Relaxed structures: Cs2KRbTe6

In Cs2KRbTe6, every Te atom was replaced by S or Se. Each began in the structure of Cs2KRbTe6, and the atoms and the lattice relaxed within its symmetry.

Cs2KRbTe6 (Cm), relaxed in r2SCAN (VASP):
{"group": "Cm", "cell": {"a": 11.706, "b": 8.757, "c": 8.53, "beta": 90.04}, "sites": [["Cs", "2a", 0.0774, 0, 0.0064], ["Cs", "2a", 0.4238, 0.5, 0.5056], ["K", "2a", 0.0966, 0.5, 0.7192], ["Rb", "2a", 0.4034, 0, 0.2196], ["Te", "2a", 0.2135, 0.5, 0.1524], ["Te", "2a", 0.2881, 0, 0.6507], ["Te", "4b", 0.1658, 0.2591, 0.3579], ["Te", "4b", 0.3328, 0.2442, 0.8534]]}

Cs2KRbTe6 (Cm), relaxed in MS0 (VASP):
{"group": "Cm", "cell": {"a": 11.828, "b": 8.712, "c": 8.511, "beta": 90.1}, "sites": [["Cs", "2a", 0.0753, 0, 0.0075], ["Cs", "2a", 0.4256, 0.5, 0.507], ["K", "2a", 0.0954, 0.5, 0.7163], ["Rb", "2a", 0.4063, 0, 0.2185], ["Te", "2a", 0.2148, 0.5, 0.1502], ["Te", "2a", 0.2865, 0, 0.649], ["Te", "4b", 0.1709, 0.2585, 0.3592], ["Te", "4b", 0.3272, 0.2451, 0.8549]]}

Cs2KRbS6 (Cm), relaxed in r2SCAN (VASP):
{"group": "Cm", "cell": {"a": 10.322, "b": 7.791, "c": 7.928, "beta": 90.42}, "sites": [["Cs", "2a", 0.0599, 0, 0.9956], ["Cs", "2a", 0.4407, 0.5, 0.4948], ["K", "2a", 0.1039, 0.5, 0.2791], ["Rb", "2a", 0.3939, 0, 0.7776], ["S", "2a", 0.2085, 0.5, 0.8078], ["S", "2a", 0.2944, 0, 0.3151], ["S", "4b", 0.1649, 0.2874, 0.6595], ["S", "4b", 0.3345, 0.2141, 0.1673]]}

Cs2KRbS6 (Cm), relaxed in MS0 (VASP):
{"group": "Cm", "cell": {"a": 10.378, "b": 7.825, "c": 8.055, "beta": 90.44}, "sites": [["Cs", "2a", 0.0599, 0, 0.9959], ["Cs", "2a", 0.4407, 0.5, 0.4945], ["K", "2a", 0.1049, 0.5, 0.28], ["Rb", "2a", 0.3931, 0, 0.7769], ["S", "2a", 0.2079, 0.5, 0.8063], ["S", "2a", 0.2952, 0, 0.3146], ["S", "4b", 0.1647, 0.2887, 0.6595], ["S", "4b", 0.3344, 0.2128, 0.1681]]}

Cs2KRbS6 (Cm), relaxed in HSE06 (VASP):
{"group": "Cm", "cell": {"a": 10.347, "b": 7.78, "c": 8.139, "beta": 90.48}, "sites": [["Cs", "2a", 0.0621, 0, 0.9976], ["Cs", "2a", 0.4385, 0.5, 0.4958], ["K", "2a", 0.1035, 0.5, 0.2816], ["Rb", "2a", 0.3944, 0, 0.7782], ["S", "2a", 0.2085, 0.5, 0.8026], ["S", "2a", 0.2944, 0, 0.3107], ["S", "4b", 0.1644, 0.2881, 0.6601], ["S", "4b", 0.3349, 0.2132, 0.1684]]}

Cs2KRbSe6 (Cm), relaxed in PBEsol (VASP):
{"group": "Cm", "cell": {"a": 10.913, "b": 7.821, "c": 7.82, "beta": 90.04}, "sites": [["Cs", "2a", 0.0723, 0, 0.9966], ["Cs", "2a", 0.4288, 0.5, 0.4969], ["K", "2a", 0.0958, 0.5, 0.282], ["Rb", "2a", 0.4048, 0, 0.781], ["Se", "2a", 0.2131, 0.5, 0.8326], ["Se", "2a", 0.2884, 0, 0.3361], ["Se", "4b", 0.17, 0.2632, 0.6469], ["Se", "4b", 0.3284, 0.2396, 0.1522]]}

Cs2KRbSe6 (Cm), relaxed in MS0 (VASP):
{"group": "Cm", "cell": {"a": 10.944, "b": 8.181, "c": 8.228, "beta": 90.18}, "sites": [["Cs", "2a", 0.0691, 0, 0.9951], ["Cs", "2a", 0.4318, 0.5, 0.4947], ["K", "2a", 0.1002, 0.5, 0.2798], ["Rb", "2a", 0.399, 0, 0.7782], ["Se", "2a", 0.2103, 0.5, 0.8247], ["Se", "2a", 0.2925, 0, 0.3298], ["Se", "4b", 0.166, 0.2738, 0.6521], ["Se", "4b", 0.3326, 0.2286, 0.1584]]}

Cs2KRbSe6 (Cm), held on the lattice of Cs2KRbTe6, relaxed in r2SCAN (VASP):
{"group": "Cm", "cell": {"a": 11.706, "b": 8.755, "c": 8.531, "beta": 90.05}, "sites": [["Cs", "2a", 0.0894, 0, 0.9911], ["Cs", "2a", 0.4131, 0.5, 0.4949], ["K", "2a", 0.0943, 0.5, 0.7171], ["Rb", "2a", 0.3975, 0, 0.2294], ["Se", "2a", 0.1951, 0.5, 0.1887], ["Se", "2a", 0.3061, 0, 0.6814], ["Se", "4b", 0.1542, 0.2829, 0.3477], ["Se", "4b", 0.3481, 0.2176, 0.8393]]}

Cs2KRbSe6 (Cm), held on the lattice of Cs2KRbTe6, relaxed in PBEsol (VASP):
{"group": "Cm", "cell": {"a": 11.654, "b": 8.415, "c": 8.222, "beta": 90.08}, "sites": [["Cs", "2a", 0.0911, 0, 0.9918], ["Cs", "2a", 0.4107, 0.5, 0.4941], ["K", "2a", 0.0964, 0.5, 0.7188], ["Rb", "2a", 0.3998, 0, 0.2267], ["Se", "2a", 0.1974, 0.5, 0.1824], ["Se", "2a", 0.3035, 0, 0.6768], ["Se", "4b", 0.1578, 0.2744, 0.3497], ["Se", "4b", 0.3428, 0.2266, 0.8433]]}

Cs2KRbSe6 (Cm), held on the lattice of Cs2KRbTe6, relaxed in MS0 (VASP):
{"group": "Cm", "cell": {"a": 11.829, "b": 8.712, "c": 8.51, "beta": 90.1}, "sites": [["Cs", "2a", 0.0915, 0, 0.9906], ["Cs", "2a", 0.4107, 0.5, 0.4943], ["K", "2a", 0.0957, 0.5, 0.7165], ["Rb", "2a", 0.397, 0, 0.2296], ["Se", "2a", 0.1929, 0.5, 0.1876], ["Se", "2a", 0.3083, 0, 0.6806], ["Se", "4b", 0.1535, 0.2821, 0.3484], ["Se", "4b", 0.3485, 0.2186, 0.8403]]}

Cs2KRbSe6 (Cm), held on the lattice of Cs2KRbTe6, relaxed in HSE06 (VASP):
{"group": "Cm", "cell": {"a": 11.789, "b": 8.72, "c": 8.588, "beta": 90.06}, "sites": [["Cs", "2a", 0.0956, 0, 0.9896], ["Cs", "2a", 0.4069, 0.5, 0.4945], ["K", "2a", 0.0923, 0.5, 0.7139], ["Rb", "2a", 0.3993, 0, 0.2294], ["Se", "2a", 0.193, 0.5, 0.1914], ["Se", "2a", 0.3077, 0, 0.6833], ["Se", "4b", 0.1524, 0.2837, 0.3483], ["Se", "4b", 0.3502, 0.2165, 0.839]]}
